Relaxed surfaces of As3SnSb4 (R3m)

Miller indices refer to the conventional cell with roughly a = 4.1 Å, c = 45.4 Å. A slab's termination, or an adsorbate's site, needn't be the most stable one. Unless it was free, the lattice is the bulk crystal's, which may come from another functional.

A (0001) slab (3 As, 4 Sb and 1 Sn atoms), relaxed in r2SCAN with the first 4 atoms held:
8
Lattice="4.0837 0 0 -2.0419 3.5366 0 0 0 27.0095" pbc="T T F"
As 0 2.358 11.183
Sb 0 0 12.583
As 2.042 1.179 14.895
Sn 0 2.358 16.196
Sb 0 0 7.065
Sb 2.042 1.179 8.681
As 0 0 18.505
Sb 2.042 1.179 19.926

A (0001) slab (3 As, 4 Sb and 1 Sn atoms), relaxed in r2SCAN with the first 4 atoms held:
8
Lattice="4.0837 0 0 -2.0419 3.5366 0 0 0 27.346" pbc="T T F"
Sb 0 2.358 11.15
Sb 0 0 12.771
As 2.042 1.179 15.192
Sb 0 2.358 16.593
As 0 0 7.114
Sb 2.042 1.179 8.497
As 0 0 18.878
Sn 2.042 1.179 20.2
